Relaxed crystal structures

Mn3Pd3Si2As (P-62m), relaxed in r2SCAN:
{"group": "P-62m", "cell": {"a": 6.475, "c": 3.693}, "sites": [["Mn", "3f", 0.4067, 0, 0], ["Pd", "3g", 0.7259, 0, 0.5], ["As", "1a", 0, 0, 0], ["Si", "2d", "1/3", "2/3", 0.5]]}

Mn3Pd3Ge2As (P-62m), relaxed in r2SCAN:
{"group": "P-62m", "cell": {"a": 6.611, "c": 3.707}, "sites": [["Mn", "3f", 0.4058, 0, 0], ["Pd", "3g", 0.7343, 0, 0.5], ["As", "1a", 0, 0, 0], ["Ge", "2d", "1/3", "2/3", 0.5]]}
